Relaxed surfaces of Ag16Ga8B8SeS31 (P1)

Miller indices refer to the conventional cell with roughly a = 11.2 Å, b = 11.2 Å, c = 12.4 Å, alpha = 63.1°, beta = 63.1°, gamma = 90.0°. A slab's termination, or an adsorbate's site, needn't be the most stable one. Unless it was free, the lattice is the bulk crystal's, which may come from another functional.

A (010) slab (32 Ag, 16 B, 16 Ga, 62 S and 2 Se atoms), relaxed in r2SCAN with the first 64 atoms held:
128
Lattice="11.2183 0 0 -5.599 11.0804 0 0 0 32.971" pbc="T T F"
Ag 8.414 2.694 12.014
Ag 2.797 2.693 12.07
Ag -0.001 8.231 12.074
Ag 5.61 8.238 12.074
S 4.588 0.956 12.462
S 10.183 0.959 12.477
S 1.78 6.489 12.464
S 7.385 6.483 12.462
Ag 5.627 4.745 13.254
Ag 0.026 4.764 13.258
Ag -2.759 10.313 13.311
Ag 2.825 10.297 13.267
S 7.202 2.913 14.211
S 1.575 2.934 14.259
S -1.217 8.466 14.266
S 4.391 8.476 14.268
Ga 0.013 1.272 14.49
Ga 5.624 1.266 14.484
Ga -2.796 6.812 14.483
Ga 2.815 6.817 14.487
S -1.741 4.886 15.155
S 3.852 4.881 15.152
S -4.546 10.441 15.198
S 1.061 10.42 15.186
B 8.446 3.322 15.628
B 2.815 3.33 15.697
B 0.019 8.866 15.71
B 5.633 8.889 15.706
S 4.043 1.867 16.035
S 9.656 1.877 16.038
S 1.241 7.398 16.054
S 6.868 7.436 16.057
Ag -0.02 5.379 16.935
Ag 5.486 5.533 16.914
Ag -2.781 10.936 16.942
Ag 2.814 10.945 16.919
S 1.787 3.646 17.319
Se 7.291 3.664 17.331
S -1.019 9.173 17.323
S 4.594 9.195 17.322
Ag 0 1.93 18.125
Ag -2.778 7.432 18.136
Ag 2.846 7.444 18.1
Ag 5.556 1.811 18.164
S 1.576 0.092 19.121
S 7.202 0.052 19.122
S -1.219 5.609 19.138
S 4.381 5.62 19.157
Ga 0.018 9.491 19.349
Ga 5.632 9.506 19.347
Ga 2.813 3.96 19.353
Ga 8.419 3.97 19.418
S 1.063 7.562 20.016
S 6.667 7.577 20.042
S 3.851 2.038 20.059
S 9.471 2.031 20.052
B 2.812 0.482 20.565
B 8.43 0.478 20.568
B 0.023 6.021 20.564
B 5.627 6.029 20.59
S 1.246 4.557 20.92
S -1.556 10.099 20.907
S 4.067 10.104 20.915
S 6.857 4.581 20.978
Se -3.508 9.116 7.317
S -0.745 3.593 7.461
S 4.856 3.593 7.456
S 2.062 9.132 7.472
Ag 2.998 4.984 7.795
Ag 8.612 4.985 7.799
Ag 0.195 10.519 7.797
Ag 5.764 10.527 7.767
Ag 3.006 2.288 8.71
Ag 8.63 2.286 8.707
Ag 0.202 7.834 8.723
Ag 5.79 7.824 8.681
S 4.308 0.223 9.463
S 9.918 0.217 9.476
Ga 5.515 4.045 9.547
S 1.51 5.767 9.457
S 7.116 5.768 9.455
Ga -0.088 4.044 9.553
Ga -2.9 9.59 9.563
Ga 2.715 9.581 9.565
S 1.035 2.17 10.325
S 6.643 2.166 10.297
S -1.769 7.718 10.33
S 3.848 7.712 10.328
B 0.01 0.608 10.879
B 5.621 0.608 10.862
B 2.821 6.149 10.864
B -2.791 6.151 10.862
S -1.553 4.714 11.215
S 4.05 4.703 11.215
S 1.25 10.246 11.226
S -4.351 10.253 11.241
Ag 2.73 8.087 21.829
Ag -0.063 2.527 21.858
Ag 5.55 2.539 21.851
Ag -2.871 8.075 21.857
S 1.82 0.843 22.169
S 7.429 0.847 22.165
S -0.966 6.407 22.166
S 4.625 6.416 22.183
Ag 2.785 4.831 22.966
Ag 8.401 4.865 23.031
Ag -0.028 10.366 22.963
Ag 5.582 10.364 22.98
S -1.364 2.924 24.013
S 4.244 2.917 24.01
S -4.165 8.458 24.019
S 1.452 8.463 24.003
Ga 2.862 1.02 24.222
Ga 8.465 1.028 24.221
Ga 0.073 6.566 24.22
Ga 5.658 6.567 24.239
B 0.298 3.057 24.77
B 5.898 3.059 24.783
B -2.502 8.595 24.772
B 3.103 8.606 24.781
S 1.143 4.685 24.981
S 6.727 4.69 25.013
S -1.658 10.223 24.983
S 3.944 10.235 24.991
S 1.083 1.588 25.512
S 6.692 1.592 25.52
S -1.712 7.125 25.509
S 3.888 7.144 25.537

A (010) slab (32 Ag, 16 B, 16 Ga, 62 S and 2 Se atoms), relaxed in r2SCAN with the first 64 atoms held:
128
Lattice="11.2183 0 0 -5.599 11.0804 0 0 0 33.0781" pbc="T T F"
Ag -0.02 5.379 12.12
Ag 5.486 5.533 12.1
Ag -2.781 10.936 12.128
Ag 2.814 10.945 12.105
S 1.787 3.646 12.504
Se 7.291 3.664 12.517
S -1.019 9.173 12.509
S 4.594 9.195 12.508
Ag 5.556 1.811 13.35
Ag 0 1.93 13.31
Ag -2.778 7.432 13.321
Ag 2.846 7.444 13.286
S 1.576 0.092 14.307
S 7.202 0.052 14.308
S -1.219 5.609 14.324
S 4.381 5.62 14.342
Ga 2.813 3.96 14.539
Ga 0.018 9.491 14.535
Ga 5.632 9.506 14.533
Ga 8.419 3.97 14.604
S 3.851 2.038 15.245
S 9.471 2.031 15.237
S 1.063 7.562 15.202
S 6.667 7.577 15.228
B 2.812 0.482 15.751
B 8.43 0.478 15.754
B 0.023 6.021 15.75
B 5.627 6.029 15.776
S 1.246 4.557 16.106
S -1.556 10.099 16.093
S 4.067 10.104 16.101
S 6.857 4.581 16.164
Ag 2.815 8.085 16.914
Ag -0.001 2.542 16.974
Ag 5.611 2.548 16.974
Ag -2.801 8.084 16.97
S 1.781 0.799 17.364
S 7.386 0.793 17.362
S -1.011 6.346 17.362
S 4.585 6.349 17.377
Ag 2.825 4.607 18.167
Ag 8.46 4.624 18.211
Ag 0.028 10.136 18.154
Ag 5.645 10.155 18.158
S 1.603 8.304 19.111
S -1.217 2.777 19.165
S 4.392 2.786 19.168
S -4.024 8.324 19.159
Ga 2.815 1.127 19.387
Ga 8.423 1.123 19.383
Ga 0.025 6.657 19.384
Ga 5.633 6.663 19.39
S 1.061 4.731 20.086
S 6.673 4.751 20.098
S -1.747 10.271 20.052
S 3.879 10.277 20.055
B 2.847 8.713 20.528
B 0.019 3.177 20.61
B 5.633 3.199 20.606
B -2.783 8.721 20.597
S -1.556 7.258 20.935
S 4.057 7.267 20.938
S 1.242 1.708 20.954
S 6.868 1.746 20.957
S 4.849 0.731 7.489
S 10.492 0.718 7.486
S 2.071 6.329 7.484
S 7.666 6.303 7.496
Ag 2.995 2.132 7.832
Ag 8.624 2.105 7.779
Ag 0.207 7.714 7.828
Ag 5.807 7.692 7.838
Ag 0.222 5.01 8.714
Ag 5.819 4.991 8.742
Ag 3.016 10.523 8.749
Ag -2.601 10.523 8.75
S 7.132 2.91 9.427
S 1.502 2.933 9.484
S -1.29 8.463 9.498
S 4.324 8.47 9.505
Ga -0.083 1.199 9.576
Ga 5.518 1.195 9.573
Ga -2.892 6.745 9.588
Ga 2.712 6.754 9.586
S -1.749 4.868 10.325
S 3.835 4.87 10.33
S -4.554 10.426 10.373
S 1.045 10.41 10.364
B 8.449 3.296 10.818
B 2.817 3.306 10.892
B 0.02 8.843 10.907
B 5.639 8.864 10.906
S 4.05 1.865 11.234
S 9.663 1.867 11.228
S 1.246 7.394 11.258
S 6.876 7.43 11.263
Ag 2.746 5.244 21.891
Ag 8.369 5.232 21.908
Ag 5.536 10.752 21.906
Ag -0.189 10.921 21.899
S -0.973 3.542 22.213
S 4.635 3.559 22.211
S -3.763 9.092 22.212
Se 1.745 9.127 22.228
Ag 2.794 1.972 22.989
Ag 8.392 1.973 23.027
Ag -0.09 7.43 23.047
Ag 5.56 7.56 23.028
S 4.238 0.089 24.131
S 9.86 0.073 24.08
S 1.458 5.593 24.064
S 7.055 5.626 24.053
Ga 0.067 3.706 24.271
Ga 5.676 3.726 24.267
Ga -2.733 9.26 24.281
Ga 2.861 9.269 24.355
B 0.304 0.212 24.831
B 3.11 5.746 24.841
B -2.507 5.75 24.824
B 5.908 0.225 24.876
S 1.156 1.835 25.024
S 6.756 1.857 25.044
S -1.672 7.38 25.065
S 3.949 7.375 25.069
S -1.717 4.278 25.557
S 3.907 4.279 25.574
S -4.518 9.816 25.567
S 1.094 9.86 25.659

A (011) slab (32 Ag, 16 B, 16 Ga, 62 S and 2 Se atoms), relaxed in r2SCAN with the first 64 atoms held:
128
Lattice="11.2183 0 0 -5.5987 11.1095 0 0 0 32.9428" pbc="T T F"
S 7.175 5.086 12.05
S 1.583 5.068 12.085
S -1.228 10.644 12.053
S 4.382 10.637 12.06
B -0.001 0.985 12.411
B 5.612 0.993 12.389
B -2.807 6.539 12.409
B 2.811 6.539 12.414
S -1.039 2.544 12.925
S 4.573 2.554 12.906
S -3.839 8.103 12.915
S 1.766 8.098 12.918
Ga -0.002 4.47 13.631
Ga 5.612 4.476 13.617
Ga -2.804 10.03 13.609
Ga 2.804 10.025 13.611
S 6.848 0.594 13.83
S 1.221 0.573 13.862
S -1.577 6.127 13.855
S 4.046 6.137 13.855
Ag 2.826 2.385 14.814
Ag 8.42 2.41 14.842
Ag 0.008 7.947 14.823
Ag 5.625 7.96 14.808
S 1.042 4.117 15.64
S 6.647 4.147 15.641
S -1.767 9.672 15.625
S 3.859 9.678 15.621
Ag 5.466 0.42 15.91
Ag -2.821 5.917 16.042
Ag 2.795 5.868 16.014
Ag -0.04 0.364 16.054
S 4.361 2.423 16.922
S 9.98 2.402 16.922
S 1.583 7.895 16.889
S 7.175 7.947 16.894
B 2.827 9.332 17.218
B -2.804 9.397 17.245
B 0.003 3.849 17.254
B 5.606 3.875 17.259
Se 1.672 10.988 17.746
S -1.031 5.416 17.752
S 4.564 5.43 17.756
S -3.832 10.968 17.756
Ga 2.792 1.789 18.469
Ga 8.398 1.851 18.491
Ga 0.005 7.335 18.462
Ga 5.612 7.343 18.459
S 1.226 3.449 18.707
S 6.837 3.512 18.714
S -1.576 8.982 18.688
S 4.037 8.99 18.682
Ag 5.6 10.84 19.647
Ag 2.805 5.276 19.663
Ag 8.44 5.322 19.67
Ag -0.063 10.817 19.77
S 3.831 1.475 20.492
S 9.45 1.464 20.494
S 1.041 7.014 20.486
S 6.653 7.034 20.474
Ag -0.021 3.231 20.89
Ag 5.591 3.233 20.885
Ag -2.801 8.799 20.888
Ag 2.794 8.784 20.868
S 7.351 2.105 7.443
S -1.076 7.679 7.448
S 1.738 1.999 7.456
S 4.556 7.658 7.475
Se 1.601 5.204 7.85
S 7.313 5.198 7.991
S 4.496 10.745 7.993
S -1.109 10.769 7.969
B 2.532 3.468 8.166
B 8.143 3.561 8.203
B -0.278 9.141 8.194
B 5.345 9.121 8.214
Ga 5.581 1.522 8.738
Ga 2.746 7.122 8.744
Ga -0.056 1.509 8.765
Ga -2.832 7.082 8.759
S 4.182 3.405 8.934
S -1.425 3.414 8.981
S -4.22 8.979 8.987
S 1.373 9.015 8.974
Ag 0.063 5.33 10.046
Ag 5.645 5.352 9.97
Ag -2.745 10.893 9.984
Ag 2.868 10.909 10.004
S 0.998 1.347 10.812
S 6.608 1.36 10.793
S -1.798 6.899 10.812
S 3.793 6.897 10.801
Ag 2.875 3.047 11.095
Ag 8.479 3.054 11.137
Ag 0.063 8.603 11.126
Ag 5.662 8.589 11.13
S -1.243 5.256 21.731
S 4.363 5.261 21.721
S -4.051 10.815 21.721
S 1.575 10.797 21.756
B 2.786 1.14 22.089
B 8.405 1.138 22.095
B -0.004 6.693 22.087
B 5.605 6.698 22.072
S 1.77 2.712 22.623
S 7.378 2.708 22.617
S -1.023 8.266 22.621
S 4.58 8.268 22.606
Ga 2.901 4.586 23.386
Ga 8.502 4.584 23.387
Ga 0.1 10.135 23.41
Ga 5.705 10.137 23.385
S 4.096 0.75 23.5
S 9.71 0.753 23.507
S 1.301 6.307 23.497
S 6.908 6.31 23.483
Ag -0.205 2.829 24.222
Ag 5.406 2.825 24.217
Ag -3 8.377 24.216
Ag 2.616 8.374 24.222
Ag -0.198 5.519 25.146
Ag 5.417 5.521 25.138
Ag -2.998 11.065 25.147
Ag 2.623 11.058 25.159
S -2.058 4.128 25.477
S 3.561 4.127 25.475
S -4.855 9.668 25.472
S 0.762 9.667 25.495

A (100) slab (32 Ag, 16 B, 16 Ga, 62 S and 2 Se atoms), relaxed in r2SCAN with the first 64 atoms held:
128
Lattice="11.2577 0 0 5.6002 11.0798 0 0 0 32.9673" pbc="T T F"
S 6.858 4.855 12.114
S 12.484 4.858 12.12
S 9.653 10.394 12.124
S 15.294 10.402 12.11
B 2.826 0.782 12.462
B 8.457 0.778 12.459
B 5.626 6.315 12.454
B 11.244 6.32 12.455
S 3.873 2.335 12.97
S 9.496 2.34 12.962
S 6.661 7.878 12.965
S 12.275 7.882 12.963
Ga 2.823 4.255 13.661
Ga 8.437 4.251 13.666
Ga 5.624 9.806 13.66
Ga 11.241 9.804 13.669
S 1.574 0.399 13.891
S 7.22 0.376 13.902
S 4.403 5.902 13.9
S 9.99 5.926 13.886
Ag 14.14 7.76 14.788
Ag 5.626 2.196 14.881
Ag 11.238 2.224 14.89
Ag 8.421 7.752 14.874
S 7.41 3.908 15.694
S 13.072 3.897 15.689
S 10.172 9.495 15.679
S 15.856 9.483 15.686
Ag 11.181 5.498 16.031
Ag 2.788 0.149 16.068
Ag 8.45 0.116 16.087
Ag 5.637 5.658 16.082
Se 12.486 7.62 16.881
S 6.859 7.692 16.947
S 4.064 2.133 16.957
S 9.682 2.143 16.962
B 2.844 3.597 17.308
B 8.443 3.6 17.313
B 5.631 9.156 17.3
B 11.188 9.201 17.293
S 3.911 5.127 17.837
S 9.48 5.153 17.835
S 6.666 10.712 17.821
S 12.273 10.71 17.812
Ga 5.642 1.551 18.512
Ga 11.273 1.552 18.511
Ga 8.436 7.09 18.502
Ga 14.131 7.052 18.52
S 12.847 3.209 18.741
S 9.99 8.764 18.745
S 15.658 8.751 18.744
S 7.22 3.192 18.757
Ag 11.275 5.044 19.721
Ag 14.046 10.55 19.716
Ag 8.415 10.575 19.731
Ag 5.656 5.013 19.762
S 4.604 1.204 20.526
S 10.235 1.2 20.529
S 7.413 6.751 20.53
S 13.062 6.752 20.527
Ag 2.837 2.956 20.917
Ag 8.475 2.954 20.941
Ag 5.641 8.496 20.918
Ag 11.277 8.49 20.899
Se 1.063 1.823 7.358
S 6.708 1.887 7.512
S 3.866 7.416 7.523
S 9.497 7.395 7.523
S 6.74 4.985 8.035
S 12.362 4.991 8.035
S 15.167 10.513 8.045
S 9.585 10.483 8.059
B 11.489 3.39 8.235
B 5.911 3.351 8.256
B 8.718 8.868 8.261
B 14.331 8.883 8.264
Ga 2.89 1.284 8.788
Ga 8.484 1.312 8.802
Ga 5.658 6.859 8.804
Ga 11.29 6.866 8.808
S 4.253 3.2 9.016
S 9.862 3.22 9.034
S 7.047 8.754 9.005
S 12.676 8.751 9.032
Ag 8.369 5.13 10.048
Ag 5.566 10.679 10.04
Ag 2.756 5.097 10.05
Ag 11.197 10.659 10.086
S 1.842 1.138 10.847
S 7.455 1.142 10.861
S 4.619 6.669 10.858
S 10.245 6.672 10.854
Ag 5.566 2.821 11.165
Ag 11.211 2.806 11.16
Ag 8.36 8.358 11.159
Ag 14.001 8.359 11.186
S 4.066 4.977 21.787
S 9.704 4.986 21.77
S 6.864 10.521 21.781
S 12.494 10.521 21.773
B 5.651 0.879 22.125
B 11.282 0.88 22.129
B 8.463 6.422 22.127
B 14.088 6.421 22.135
S 9.483 7.995 22.65
S 6.673 2.449 22.66
S 12.305 2.45 22.657
S 15.112 7.99 22.664
Ga 5.547 4.318 23.44
Ga 11.175 4.319 23.432
Ga 8.346 9.857 23.433
Ga 13.973 9.858 23.431
S 4.345 0.497 23.536
S 9.976 0.496 23.54
S 7.153 6.036 23.537
S 12.778 6.038 23.542
Ag 3.026 2.563 24.254
Ag 8.655 2.562 24.252
Ag 5.83 8.099 24.257
Ag 11.455 8.104 24.251
Ag 3.016 5.245 25.194
Ag 8.649 5.245 25.188
Ag 5.818 10.784 25.188
Ag 11.444 10.789 25.186
S 4.88 3.858 25.525
S 10.51 3.856 25.517
S 7.682 9.396 25.519
S 13.306 9.4 25.517

A (101) slab (32 Ag, 16 B, 16 Ga, 62 S and 2 Se atoms), relaxed in r2SCAN with the first 64 atoms held:
128
Lattice="11.2577 0 0 5.5999 11.0902 0 0 0 32.9327" pbc="T T F"
Ag 5.523 5.37 11.885
Ag 11.237 5.404 12.049
Ag 14.036 10.956 12.049
Ag 8.417 10.933 12.06
S 9.511 3.612 12.442
S 3.822 3.628 12.464
S 6.617 9.212 12.468
S 12.261 9.208 12.466
Ag 5.618 1.928 13.289
Ag 11.256 1.877 13.281
Ag 14.021 7.48 13.288
Ag 8.482 7.559 13.253
S 12.459 5.641 14.247
Se 6.828 5.664 14.151
S 4.036 0.096 14.252
S 9.653 0.08 14.252
Ga 2.779 3.99 14.48
Ga 8.473 3.956 14.455
Ga 5.583 9.533 14.491
Ga 11.224 9.541 14.488
S 1.755 2.054 15.173
S 7.404 2.057 15.173
S 4.515 7.628 15.202
S 10.199 7.616 15.195
B 2.8 0.501 15.694
B 8.427 0.5 15.699
B 11.231 6.047 15.697
B 5.531 6.075 15.733
S 10.001 4.59 16.048
S 7.162 10.135 16.047
S 4.332 4.595 16.059
S 12.774 10.156 16.061
Ag 5.619 2.581 16.872
Ag 11.241 2.568 16.886
Ag 8.392 8.102 16.885
Ag 13.988 8.134 16.905
S 3.839 0.824 17.302
S 9.473 0.815 17.302
S 6.615 6.359 17.303
S 12.266 6.352 17.31
Ag 2.757 4.617 18.121
Ag 8.389 4.618 18.092
Ag 5.569 10.169 18.113
Ag 11.18 10.175 18.141
S 6.826 2.788 19.089
S 12.458 2.792 19.083
S 9.625 8.327 19.082
S 15.264 8.326 19.071
Ga 2.78 1.142 19.314
Ga 8.423 1.148 19.315
Ga 5.585 6.685 19.322
Ga 11.215 6.686 19.322
S 4.546 4.758 20.001
S 10.178 4.753 19.999
S 7.353 10.294 20.004
S 13.014 10.294 19.992
B 5.587 3.208 20.529
B 11.227 3.207 20.524
B 8.385 8.731 20.525
B 14.044 8.734 20.519
S 10.004 1.743 20.87
S 4.332 1.767 20.884
S 7.162 7.272 20.873
S 12.79 7.294 20.88
S 0.763 0.734 7.457
S 6.368 0.755 7.468
S 3.546 6.3 7.473
S 9.179 6.316 7.461
Ag 2.623 2.125 7.792
Ag 8.234 2.141 7.788
Ag 5.409 7.686 7.811
Ag 11.04 7.702 7.798
Ag 5.4 5.001 8.739
Ag 11.029 5.008 8.722
Ag 8.213 10.532 8.726
Ag 13.831 10.552 8.723
S 9.743 2.917 9.432
Ga 11.35 1.203 9.54
S 4.1 2.924 9.456
S 6.9 8.469 9.469
S 12.533 8.481 9.455
Ga 5.716 1.215 9.559
Ga 8.52 6.76 9.553
Ga 14.132 6.757 9.557
S 7.422 4.867 10.301
S 13.017 4.873 10.321
S 10.193 10.428 10.324
S 15.816 10.431 10.314
B 2.78 3.301 10.862
B 8.443 3.3 10.853
B 5.581 8.868 10.869
B 11.225 8.867 10.862
S 1.553 1.858 11.209
S 7.187 1.881 11.22
S 4.323 7.446 11.227
S 9.997 7.422 11.21
Ag 11.246 10.8 21.727
Ag 8.487 5.236 21.809
Ag 2.854 5.267 21.798
Ag 5.632 10.791 21.771
S 6.564 3.589 22.135
S 12.221 3.586 22.124
S 9.389 9.101 22.124
S 15.047 9.088 22.118
Ag 2.806 2.014 22.935
Ag 8.529 2.142 22.907
Ag 5.638 7.529 22.932
Ag 11.263 7.566 22.947
S 1.348 0.085 23.92
Se 6.994 0.16 23.97
S 4.14 5.641 23.975
S 9.787 5.638 23.97
Ga 11.186 3.745 24.182
Ga 5.523 3.754 24.193
Ga 8.326 9.281 24.164
Ga 14.022 9.264 24.182
B 10.968 0.229 24.721
B 8.121 5.767 24.72
B 13.741 5.778 24.745
B 5.207 0.277 24.793
S 7.272 7.391 24.937
S 12.914 7.411 24.949
S 4.395 1.913 24.984
S 10.131 1.858 24.955
S 7.335 4.293 25.455
S 12.945 4.319 25.492
S 15.803 9.843 25.471
S 10.046 9.887 25.516

A (1-10) slab (32 Ag, 16 B, 16 Ga, 62 S and 2 Se atoms), relaxed in r2SCAN with the first 48 atoms held:
128
Lattice="12.4147 0 0 2.2769 12.24 0 0 0 28.8553" pbc="T T F"
S 8.617 2.478 11.433
S 2.429 2.528 11.471
S 3.57 8.662 11.459
S 9.77 8.674 11.475
S 5.858 2.501 12.94
S 12.072 2.494 12.935
S 13.206 8.62 12.941
S 6.994 8.652 12.956
Ag 6.194 0.03 13.301
Ag 12.404 0.027 13.299
Ga 9.866 3.036 13.27
Ga 3.669 3.086 13.32
Ag 13.528 6.149 13.317
Ag 7.149 6.186 13.275
Ga 4.798 9.211 13.319
Ga 11.02 9.211 13.324
Se 9.631 5.388 13.631
S 3.478 5.343 13.705
S 4.625 11.468 13.699
S 10.83 11.463 13.709
S 9.117 1.95 15.146
S 2.887 1.96 15.161
S 4.029 8.073 15.163
S 10.261 8.119 15.197
B 3.096 0.035 15.298
B 9.309 0.03 15.306
Ag 6.787 3.092 15.304
Ag 12.95 3.101 15.31
B 4.22 6.144 15.315
Ag 7.916 9.231 15.319
Ag 14.111 9.218 15.314
B 10.457 6.207 15.363
S 7.234 11.737 15.438
S 13.445 11.726 15.431
S 6.074 5.594 15.456
S 12.293 5.621 15.453
S 3.304 5.558 16.916
S 9.526 5.593 16.941
S 4.453 11.685 16.899
S 10.679 11.718 16.927
Ga 6.21 0.045 17.283
Ga 12.407 0.043 17.281
Ag 3.658 3.079 17.282
Ag 9.863 3.111 17.253
Ga 7.331 6.17 17.292
Ga 13.543 6.16 17.295
Ag 4.791 9.218 17.276
Ag 11.003 9.264 17.314
S 2.873 1.818 6.949
S 9.078 1.819 6.947
S 4.015 7.942 6.943
S 10.237 7.948 6.946
S 6.171 5.728 7.459
S 12.387 5.724 7.469
S 7.289 11.828 7.468
S 13.506 11.841 7.476
Ag 0.909 3.228 7.712
Ag 7.109 3.223 7.714
Ag 2.05 9.347 7.714
Ag 8.257 9.326 7.723
B 3.305 0.34 7.845
B 9.512 0.34 7.842
B 4.46 6.468 7.841
B 10.671 6.464 7.831
S 3.411 5.492 9.028
S 9.599 5.47 8.983
S 4.524 11.605 9.025
S 10.724 11.591 9.003
Ag 3.572 2.918 9.109
Ag 9.793 2.901 9.11
Ag 4.737 9.037 9.095
Ag 10.937 9.017 9.121
Ga 0.051 0.019 9.345
Ga 6.255 0.01 9.332
Ga 1.215 6.137 9.339
Ga 7.408 6.132 9.332
S 5.959 2.247 9.764
S 12.188 2.262 9.774
S 7.117 8.372 9.787
S 13.33 8.377 9.775
S 6.595 4.981 11.154
S 12.834 5.005 11.182
S 7.726 11.132 11.181
S 13.937 11.123 11.186
B 6.76 3.055 11.327
B 12.982 3.074 11.341
Ag 10.546 6.191 11.283
B 7.904 9.208 11.349
B 14.116 9.197 11.342
Ag 3.137 0.035 11.398
Ag 4.296 6.166 11.418
Ag 11.611 12.223 11.386
S 6.025 2.298 17.643
S 12.222 2.293 17.65
S 7.158 8.42 17.647
S 13.365 8.413 17.655
S 6.547 5.018 19.111
S 12.755 5.013 19.114
S 7.683 11.137 19.104
S 13.897 11.135 19.103
B 6.771 3.088 19.258
B 12.971 3.084 19.265
B 7.907 9.207 19.264
B 14.117 9.204 19.265
S 2.407 2.456 19.387
S 8.626 2.478 19.377
S 3.554 8.588 19.388
S 9.76 8.59 19.396
Ag 4.108 6.01 19.453
Ag 10.323 6.019 19.484
Ag 5.241 12.116 19.495
Ag 11.474 12.149 19.489
Ga 3.845 3.541 20.747
Ga 10.05 3.554 20.756
Ga 4.985 9.654 20.773
Ga 11.193 9.671 20.763
S 5.891 2.572 20.885
S 12.091 2.579 20.893
S 7.034 8.687 20.888
S 13.238 8.7 20.896
Ag 0.321 0.136 20.957
Ag 6.558 0.137 20.955
Ag 1.493 6.266 20.961
Ag 7.701 6.256 20.962
S 3.551 5.337 21.895
S 9.751 5.338 21.92
S 10.889 11.464 21.914
Se 4.699 11.496 22.08
